Relaxed structures: Pm-3m Ti3AlN(100) on Fm-3m TiC(100)

5 cells of Ti3AlN(100) on 9 of TiC(100), with [02-1] along [011]; the film is strained by −0.1% and −0.1% in the plane and +0.3% along its normal. The learned potential PET-MAD placed the film on the substrate, for up to three pairs of terminations. DFT then relaxed up to 6 Å on each side of the interface, with the rest of the substrate held and the rest of the film rigid, and the same atoms of each slab alone.

The interface (15 Al, 54 C, 15 N and 99 Ti atoms), relaxed in r2SCAN+rVV10:
183
Lattice="9.1767 0 0 0 9.1767 0 0 0 38.4" pbc="T T F"
C -0.001 0 7.519
C 3.058 0 7.519
C 6.117 0 7.519
C -0.001 3.059 7.519
C 3.058 3.059 7.519
C 6.117 3.059 7.519
C -0.001 6.118 7.519
C 3.058 6.118 7.519
C 6.117 6.118 7.519
Ti 1.528 1.53 7.62
Ti 4.587 1.53 7.62
Ti 7.646 1.53 7.62
Ti 1.528 4.589 7.62
Ti 4.587 4.589 7.62
Ti 7.646 4.589 7.62
Ti 1.528 7.648 7.62
Ti 4.587 7.648 7.62
Ti 7.646 7.648 7.62
Ti 3.058 0.002 9.709
Ti 6.117 0.002 9.709
Ti 9.176 0.002 9.709
C 1.528 1.529 9.693
C 4.587 1.529 9.693
C 7.645 1.529 9.693
Ti 3.058 3.061 9.709
Ti 6.117 3.061 9.709
Ti 9.176 3.061 9.709
C 1.528 4.588 9.693
C 4.587 4.588 9.693
C 7.645 4.588 9.693
Ti 3.058 6.12 9.709
Ti 6.117 6.12 9.709
Ti 9.176 6.12 9.709
C 1.528 7.647 9.693
C 4.587 7.647 9.693
C 7.645 7.647 9.693
C 0 -0.001 11.846
C 3.058 -0.001 11.846
C 6.117 -0.001 11.846
C 0 3.058 11.846
C 3.058 3.058 11.846
C 6.117 3.058 11.846
C 0 6.117 11.846
C 3.058 6.117 11.846
C 6.117 6.117 11.846
Ti 1.528 1.532 11.854
Ti 4.587 1.532 11.854
Ti 7.646 1.532 11.854
Ti 1.528 4.591 11.854
Ti 4.587 4.591 11.854
Ti 7.646 4.591 11.854
Ti 1.528 7.65 11.854
Ti 4.587 7.65 11.854
Ti 7.646 7.65 11.854
Ti 3.066 0.015 13.993
Ti 6.116 0.003 14.002
Ti 9.161 0.008 13.993
C 1.524 1.531 14.028
C 4.581 1.531 14.014
C 7.646 1.523 14.014
Ti 3.061 3.061 14.001
Ti 6.117 3.059 14.014
Ti 9.173 3.058 14.001
C 1.534 4.588 14.028
C 4.588 4.596 14.014
C 7.654 4.588 14.014
Ti 3.074 6.111 13.993
Ti 6.119 6.115 14.002
Ti 9.168 6.103 13.992
C 1.529 7.648 14.028
C 7.646 7.643 14.028
C 4.588 7.653 14.028
Ti 1.506 1.522 16.138
Ti 7.622 1.528 16.15
Ti 4.587 1.555 16.15
Ti 1.552 4.596 16.138
Ti 4.613 4.589 16.15
Ti 7.648 4.564 16.15
Ti 1.529 7.647 16.053
Ti 7.655 7.625 16.138
Ti 4.58 7.67 16.138
C 0.003 3.047 16.183
C 3.055 3.071 16.184
C 6.118 3.059 16.169
C 0.027 6.12 16.202
C 3.057 6.145 16.203
C 6.129 6.121 16.184
C 0.002 9.149 16.203
C 3.031 9.175 16.202
C 6.106 9.174 16.184
Ti 6.062 0.014 18.23
Ti 9.162 3.003 18.23
Ti 3.073 3.115 18.23
Ti 6.174 6.103 18.23
Ti 3.025 0.114 18.26
Ti 6.118 3.058 18.334
Ti 0.034 6.004 18.26
Ti 3.171 6.151 18.26
Ti 9.064 9.143 18.261
C 7.626 1.481 18.358
C 4.54 1.551 18.358
C 4.609 4.636 18.358
C 7.696 4.567 18.358
C 1.452 1.546 18.516
C 1.607 4.572 18.516
C 7.631 7.569 18.516
C 4.605 7.725 18.516
C 1.53 7.646 19.294
Ti 7.464 1.493 20.441
Ti 4.552 1.718 20.442
Ti 7.684 4.398 20.441
Ti 4.773 4.623 20.441
N 6.118 3.058 20.508
Ti 0.952 0.313 20.595
Ti 1.529 3.057 20.601
Ti 2.108 5.8 20.594
Ti 8.846 7.062 20.591
Ti 6.119 7.646 20.599
Ti 3.39 8.23 20.59
N 2.77 1.055 20.772
N 0.29 5.059 20.772
N 4.117 6.406 20.774
N 8.12 8.886 20.773
Ti 6.119 3.057 22.645
Al 5.253 0.228 22.727
Al 8.947 2.19 22.727
Al 3.289 3.922 22.726
Al 6.984 5.885 22.727
Ti 2.539 1.179 22.771
Ti 0.522 4.933 22.771
Ti 4.244 6.641 22.771
Al 1.529 7.645 22.821
Ti 7.992 8.648 22.771
Ti 0.631 0.301 24.823
N 2.465 1.219 24.828
Ti 7.101 1.262 24.78
Ti 4.324 2.073 24.78
Ti 1.53 3.056 24.791
N 6.118 3.056 24.765
Ti 7.911 4.039 24.78
Ti 5.135 4.85 24.78
N 0.593 4.893 24.828
Ti 2.428 5.811 24.824
N 4.281 6.708 24.828
Ti 8.872 6.745 24.826
Ti 6.118 7.644 24.795
Ti 3.364 8.544 24.826
N 7.955 8.58 24.828
Al 5.2 0.303 26.852
Ti 2.446 1.221 26.872
Al 8.871 2.138 26.852
Ti 6.117 3.056 26.872
Al 3.365 3.974 26.852
Ti 0.611 4.892 26.872
Al 7.036 5.809 26.852
Ti 4.282 6.727 26.872
Al 1.53 7.644 26.852
Ti 7.952 8.562 26.872
Ti 0.61 0.302 28.916
N 2.447 1.222 28.925
Ti 7.034 1.222 28.914
Ti 4.281 2.138 28.916
Ti 1.528 3.058 28.914
N 6.117 3.057 28.925
Ti 7.952 3.973 28.916
N 0.611 4.893 28.925
Ti 5.199 4.893 28.914
Ti 2.446 5.808 28.916
N 4.282 6.728 28.925
Ti 8.869 6.728 28.914
Ti 6.116 7.644 28.916
Ti 3.363 8.564 28.914
N 7.953 8.563 28.925
Al 5.2 0.305 30.873
Ti 2.443 1.22 30.936
Al 8.871 2.14 30.873
Ti 6.114 3.056 30.936
Al 3.365 3.976 30.873
Ti 0.608 4.891 30.936
Al 7.036 5.811 30.873
Ti 4.279 6.726 30.936
Al 1.53 7.646 30.873
Ti 7.949 8.562 30.936

The strained slab of Pm-3m Ti3AlN(100) alone (15 Al, 15 N and 45 Ti atoms), relaxed in r2SCAN+rVV10:
75
Lattice="9.1767 0 0 0 9.1767 0 0 0 24" pbc="T T F"
N 2.447 1.217 6.81
N 6.118 3.053 6.81
N 0.612 4.888 6.81
N 4.282 6.723 6.81
N 7.953 8.559 6.81
Ti 0.611 0.3 7.131
Ti 7.035 1.217 7.13
Ti 4.282 2.135 7.131
Ti 1.529 3.053 7.13
Ti 7.953 3.971 7.131
Ti 5.2 4.888 7.13
Ti 2.447 5.806 7.131
Ti 8.871 6.723 7.13
Ti 6.117 7.641 7.131
Ti 3.365 8.559 7.13
Al 5.199 0.3 8.99
Ti 2.447 1.218 9.013
Al 8.87 2.135 8.99
Ti 6.118 3.053 9.013
Al 3.364 3.971 8.99
Ti 0.612 4.888 9.013
Al 7.035 5.806 8.99
Ti 4.282 6.724 9.013
Al 1.529 7.641 8.99
Ti 7.953 8.559 9.013
Ti 0.612 0.3 11.072
N 2.447 1.218 11.06
Ti 7.036 1.218 11.073
Ti 4.282 2.135 11.072
Ti 1.53 3.053 11.073
N 6.117 3.053 11.06
Ti 7.953 3.97 11.072
N 0.611 4.888 11.06
Ti 5.2 4.889 11.073
Ti 2.447 5.806 11.072
N 4.282 6.724 11.06
Ti 8.871 6.724 11.073
Ti 6.118 7.641 11.072
Ti 3.365 8.559 11.073
N 7.953 8.559 11.06
Al 5.201 0.3 13.1
Ti 2.447 1.218 13.12
Al 8.872 2.135 13.1
Ti 6.118 3.053 13.12
Al 3.366 3.97 13.1
Ti 0.612 4.888 13.12
Al 7.036 5.806 13.1
Ti 4.282 6.724 13.12
Al 1.53 7.641 13.1
Ti 7.953 8.559 13.12
Ti 0.611 0.299 15.164
N 2.447 1.219 15.174
Ti 7.035 1.219 15.162
Ti 4.282 2.134 15.164
Ti 1.529 3.054 15.162
N 6.118 3.054 15.174
Ti 7.953 3.97 15.164
N 0.612 4.889 15.174
Ti 5.199 4.89 15.162
Ti 2.447 5.805 15.164
N 4.283 6.725 15.174
Ti 8.87 6.725 15.162
Ti 6.117 7.64 15.164
Ti 3.364 8.56 15.162
N 7.953 8.56 15.174
Al 5.201 0.302 17.121
Al 8.872 2.137 17.121
Al 3.366 3.973 17.121
Al 7.036 5.808 17.121
Al 1.53 7.643 17.121
Ti 2.444 1.217 17.184
Ti 6.115 3.052 17.184
Ti 0.609 4.888 17.184
Ti 4.28 6.723 17.184
Ti 7.95 8.558 17.184

The interface (15 Al, 54 C, 15 N and 99 Ti atoms), relaxed in r2SCAN+rVV10:
183
Lattice="9.1767 0 0 0 9.1767 0 0 0 38.4" pbc="T T F"
C -0.001 0 7.542
C 3.058 0 7.542
C 6.117 0 7.542
C -0.001 3.059 7.542
C 3.058 3.059 7.542
C 6.117 3.059 7.542
C -0.001 6.118 7.542
C 3.058 6.118 7.542
C 6.117 6.118 7.542
Ti 1.528 1.53 7.642
Ti 4.587 1.53 7.642
Ti 7.646 1.53 7.642
Ti 1.528 4.589 7.642
Ti 4.587 4.589 7.642
Ti 7.646 4.589 7.642
Ti 1.528 7.648 7.642
Ti 4.587 7.648 7.642
Ti 7.646 7.648 7.642
Ti 3.058 0.002 9.731
Ti 6.117 0.002 9.731
Ti 9.176 0.002 9.731
C 1.528 1.529 9.715
C 4.587 1.529 9.715
C 7.645 1.529 9.715
Ti 3.058 3.061 9.731
Ti 6.117 3.061 9.731
Ti 9.176 3.061 9.731
C 1.528 4.588 9.715
C 4.587 4.588 9.715
C 7.645 4.588 9.715
Ti 3.058 6.12 9.731
Ti 6.117 6.12 9.731
Ti 9.176 6.12 9.731
C 1.528 7.647 9.715
C 4.587 7.647 9.715
C 7.645 7.647 9.715
C 0 -0.001 11.868
C 3.058 -0.001 11.868
C 6.117 -0.001 11.868
Ti 1.528 1.532 11.876
Ti 4.587 1.532 11.876
Ti 7.646 1.532 11.876
C 0 3.058 11.868
C 3.058 3.058 11.868
C 6.117 3.058 11.868
Ti 1.528 4.591 11.876
Ti 4.587 4.591 11.876
Ti 7.646 4.591 11.876
C 0 6.117 11.868
C 3.058 6.117 11.868
C 6.117 6.117 11.868
Ti 1.528 7.65 11.876
Ti 4.587 7.65 11.876
Ti 7.646 7.65 11.876
Ti 3.054 0.007 14.013
Ti 6.115 0.004 14.019
Ti 9.174 0.009 14.013
C 1.525 1.533 14.036
C 4.587 1.528 14.04
Ti 3.059 3.06 14.029
Ti 6.118 3.059 14.03
Ti 9.176 3.062 14.03
C 1.53 4.592 14.04
C 4.592 4.587 14.036
Ti 0.001 6.116 14.019
Ti 3.063 6.113 14.013
Ti 6.12 6.11 14.013
C 4.589 7.645 14.043
C 7.647 7.648 14.049
C 1.528 7.652 14.043
C 7.644 1.53 14.051
C 7.649 4.59 14.05
Ti 4.585 7.636 16.136
Ti 7.647 7.649 16.142
Ti 1.532 7.66 16.135
C 3.048 0 16.192
C 9.163 0.005 16.202
Ti 1.513 1.55 16.164
Ti 4.574 1.528 16.164
Ti 7.635 1.532 16.17
C 6.129 3.046 16.223
C 3.059 3.06 16.212
C 9.166 3.073 16.223
Ti 1.544 4.592 16.163
Ti 4.605 4.57 16.164
Ti 7.659 4.588 16.173
C 0.009 6.138 16.21
C 3.069 6.119 16.192
C 6.13 6.115 16.203
C 6.109 9.16 16.211
Ti 3.016 0.028 18.224
Ti 9.156 0.031 18.24
Ti 3.101 6.091 18.223
Ti 6.137 6.09 18.241
Ti 6.099 2.993 18.287
Ti 0.021 3.129 18.287
Ti 3.059 3.059 18.295
Ti 0.093 6.167 18.254
Ti 6.023 9.129 18.258
C 4.557 1.495 18.385
C 1.501 1.567 18.404
C 1.562 4.625 18.385
C 4.617 4.552 18.404
C 7.611 1.509 18.602
C 7.686 4.615 18.582
C 4.546 7.621 18.551
C 1.57 7.675 18.555
C 7.647 7.65 18.638
Al 4.232 1.283 20.411
Al 1.891 4.827 20.411
Ti 7.303 0.328 20.545
Ti 1.198 1.678 20.495
Ti 4.923 4.426 20.496
Ti 7.999 5.756 20.542
Ti 3.074 7.646 20.52
Al 7.649 3.038 20.597
Al 5.705 7.089 20.62
Al 0.432 8.175 20.597
Ti 3.061 3.053 22.373
N 1.252 2.114 22.54
Ti 5.868 2.177 22.524
Ti 0.255 3.92 22.52
N 4.873 3.984 22.54
Ti 2.214 0.289 22.598
N 6.779 0.327 22.591
Ti 3.912 5.812 22.599
N 8.523 5.77 22.588
Ti 1.207 6.633 22.602
N 3.062 7.638 22.599
Ti 4.917 8.646 22.607
Ti 8.637 1.175 22.705
Ti 6.665 4.921 22.705
Ti 7.652 7.636 22.723
Al 3.972 1.228 24.633
Ti 1.29 2.2 24.632
Ti 4.833 3.901 24.633
Al 2.152 4.872 24.632
Ti 6.666 0.349 24.667
Al 7.651 3.049 24.653
Ti 8.636 5.75 24.666
Al 5.8 6.728 24.669
Ti 3.062 7.638 24.662
Al 0.325 8.547 24.669
Ti 2.145 0.299 26.713
N 6.732 0.297 26.71
Ti 8.567 1.213 26.713
N 1.226 2.133 26.71
Ti 5.816 2.134 26.713
Ti 3.061 3.048 26.713
Ti 0.31 3.97 26.713
N 4.896 3.968 26.71
Ti 6.732 4.883 26.713
Ti 3.981 5.805 26.713
N 8.567 5.803 26.71
Ti 1.226 6.719 26.713
N 3.061 7.639 26.71
Ti 7.651 7.64 26.713
Ti 4.896 8.554 26.713
Ti 6.732 0.298 28.765
Al 3.981 1.215 28.772
Ti 1.226 2.134 28.765
Al 7.652 3.05 28.772
Ti 4.897 3.969 28.765
Al 2.146 4.885 28.772
Ti 8.568 5.804 28.765
Al 5.817 6.721 28.772
Ti 3.062 7.64 28.765
Al 0.311 8.556 28.772
Ti 2.144 0.295 30.631
Ti 8.568 1.214 30.633
Ti 5.815 2.131 30.631
Ti 3.062 3.05 30.633
Ti 0.309 3.966 30.631
Ti 6.732 4.885 30.633
Ti 3.98 5.801 30.631
Ti 1.226 6.72 30.633
Ti 7.651 7.637 30.631
Ti 4.897 8.556 30.633
N 6.734 0.296 30.968
N 1.228 2.131 30.968
N 4.899 3.966 30.968
N 8.569 5.802 30.968
N 3.063 7.637 30.968

The strained slab of Pm-3m Ti3AlN(100) alone (15 Al, 15 N and 45 Ti atoms), relaxed in r2SCAN+rVV10:
75
Lattice="9.1767 0 0 0 9.1767 0 0 0 24" pbc="T T F"
Ti 6.734 0.298 6.825
Al 3.981 1.216 6.845
Ti 1.228 2.134 6.825
Al 7.651 3.051 6.845
Ti 4.898 3.969 6.825
Al 2.145 4.887 6.845
Ti 8.569 5.804 6.825
Al 5.816 6.722 6.845
Ti 3.063 7.64 6.825
Al 0.31 8.557 6.845
N 6.733 0.298 8.814
N 1.227 2.134 8.814
N 4.898 3.969 8.814
N 8.569 5.804 8.814
N 3.063 7.64 8.814
Ti 2.145 0.298 8.884
Ti 8.569 1.216 8.884
Ti 5.816 2.134 8.884
Ti 3.063 3.051 8.884
Ti 0.31 3.969 8.884
Ti 6.734 4.887 8.884
Ti 3.98 5.804 8.884
Ti 1.227 6.722 8.884
Ti 7.651 7.64 8.884
Ti 4.898 8.557 8.884
Ti 6.733 0.298 10.873
Al 3.98 1.216 10.882
Ti 1.227 2.134 10.873
Al 7.651 3.051 10.882
Ti 4.898 3.969 10.873
Al 2.145 4.887 10.882
Ti 8.569 5.804 10.873
Al 5.815 6.722 10.882
Ti 3.062 7.64 10.873
Al 0.309 8.557 10.882
Ti 2.145 0.3 12.929
N 6.732 0.299 12.926
Ti 8.567 1.214 12.929
N 1.226 2.134 12.926
Ti 5.816 2.136 12.929
Ti 3.061 3.049 12.929
Ti 0.31 3.971 12.929
N 4.896 3.969 12.926
Ti 6.732 4.885 12.929
Ti 3.981 5.806 12.929
N 8.567 5.805 12.926
Ti 1.226 6.72 12.929
N 3.061 7.64 12.926
Ti 7.651 7.642 12.929
Ti 4.896 8.555 12.929
Ti 6.732 0.3 14.981
Al 3.981 1.216 14.988
Ti 1.226 2.135 14.981
Al 7.652 3.051 14.988
Ti 4.897 3.971 14.981
Al 2.146 4.887 14.988
Ti 8.568 5.806 14.981
Al 5.817 6.722 14.988
Ti 3.062 7.641 14.981
Al 0.311 8.557 14.988
Ti 2.145 0.297 16.847
Ti 8.568 1.216 16.849
Ti 5.815 2.132 16.847
Ti 3.062 3.051 16.849
Ti 0.309 3.968 16.847
Ti 6.732 4.886 16.849
Ti 3.98 5.803 16.847
Ti 1.226 6.722 16.849
Ti 7.651 7.638 16.847
Ti 4.897 8.557 16.849
N 6.734 0.297 17.184
N 1.228 2.132 17.184
N 4.899 3.968 17.184
N 8.569 5.803 17.184
N 3.063 7.638 17.184
